Relaxed structures: Y2Co2Zn

Films of Y2Co2Zn with (100) faces were cut to different thicknesses. Each has the bulk's composition, and bare surfaces. Indices refer to the conventional cell of the ordered crystal (Immm). The in-plane lattice was held at the bulk's, and all atoms relaxed.

Y2Co2Zn (Immm), relaxed in PBEsol:
{"group": "Immm", "cell": {"a": 4.035, "b": 5.362, "c": 8.095}, "sites": [["Co", "4g", 0, 0.2898, 0], ["Y", "4i", 0, 0, 0.2909], ["Zn", "2b", 0, 0.5, 0.5]]}

The (100) surface of Y2Co2Zn (Immm), 4.0 Å film, relaxed in r2SCAN:
10
Lattice="8.1546 0 0 0 5.4057 0 0 0 15.0172" pbc="T T F"
Zn 0 0 6.179
Y 2.015 2.703 6.371
Y 6.14 2.703 6.371
Co 4.077 1.106 7.196
Co 4.077 4.299 7.196
Co 0 1.597 7.821
Co 0 3.809 7.821
Y 2.062 0 8.646
Y 6.092 0 8.646
Zn 4.077 2.703 8.839

The (100) surface of Y2Co2Zn (Immm), 4.0 Å film, relaxed in PBEsol:
10
Lattice="8.095 0 0 0 5.3623 0 0 0 15.0172" pbc="T T F"
Zn 0 0 6.17
Y 1.986 2.681 6.389
Y 6.109 2.681 6.389
Co 4.048 1.114 7.167
Co 4.048 4.248 7.167
Co 0 1.567 7.85
Co 0 3.796 7.85
Y 2.062 0 8.628
Y 6.033 0 8.628
Zn 4.048 2.681 8.847

The (100) surface of Y2Co2Zn (Immm), 6.1 Å film, relaxed in r2SCAN:
15
Lattice="8.1546 0 0 0 5.4057 0 0 0 17.0344" pbc="T T F"
Y 1.861 2.703 6.412
Y 6.294 2.703 6.412
Co 4.077 1.179 6.631
Co 4.077 4.227 6.631
Zn 0 0 6.693
Y 2.445 0 8.517
Y 5.709 0 8.517
Co 0 1.634 8.517
Zn 4.077 2.703 8.517
Co 0 3.771 8.517
Zn 0 0 10.341
Co 4.077 1.179 10.404
Co 4.077 4.227 10.404
Y 1.861 2.703 10.622
Y 6.294 2.703 10.622

The (100) surface of Y2Co2Zn (Immm), 6.1 Å film, relaxed in PBEsol:
15
Lattice="8.095 0 0 0 5.3623 0 0 0 17.0344" pbc="T T F"
Y 1.834 2.681 6.442
Y 6.261 2.681 6.442
Co 4.048 1.183 6.641
Co 4.048 4.18 6.641
Zn 0 0 6.679
Y 2.43 0 8.517
Y 5.665 0 8.517
Co 0 1.604 8.517
Zn 4.048 2.681 8.517
Co 0 3.758 8.517
Zn 0 0 10.355
Co 4.048 1.183 10.394
Co 4.048 4.18 10.394
Y 1.834 2.681 10.593
Y 6.261 2.681 10.593

The (100) surface of Y2Co2Zn (Immm), 8.1 Å film, relaxed in r2SCAN:
20
Lattice="8.1546 0 0 0 5.4057 0 0 0 19.0517" pbc="T T F"
Y 1.909 2.703 6.406
Y 6.246 2.703 6.406
Zn 0 0 6.532
Co 4.077 1.177 6.814
Co 4.077 4.229 6.814
Co 0 1.61 8.274
Co 0 3.796 8.274
Y 2.395 0 8.535
Y 5.759 0 8.535
Zn 4.077 2.703 8.708
Zn 0 0 10.344
Y 1.682 2.703 10.516
Y 6.473 2.703 10.516
Co 4.077 1.093 10.778
Co 4.077 4.313 10.778
Co 0 1.526 12.238
Co 0 3.88 12.238
Zn 4.077 2.703 12.52
Y 2.169 0 12.645
Y 5.986 0 12.645

The (100) surface of Y2Co2Zn (Immm), 8.1 Å film, relaxed in PBEsol:
20
Lattice="8.095 0 0 0 5.3623 0 0 0 19.0517" pbc="T T F"
Y 1.879 2.681 6.446
Y 6.216 2.681 6.446
Zn 0 0 6.532
Co 4.048 1.182 6.83
Co 4.048 4.18 6.83
Co 0 1.577 8.307
Co 0 3.786 8.307
Y 2.386 0 8.548
Y 5.709 0 8.548
Zn 4.048 2.681 8.72
Zn 0 0 10.332
Y 1.662 2.681 10.504
Y 6.433 2.681 10.504
Co 4.048 1.105 10.745
Co 4.048 4.258 10.745
Co 0 1.499 12.221
Co 0 3.863 12.221
Zn 4.048 2.681 12.519
Y 2.168 0 12.605
Y 5.927 0 12.605
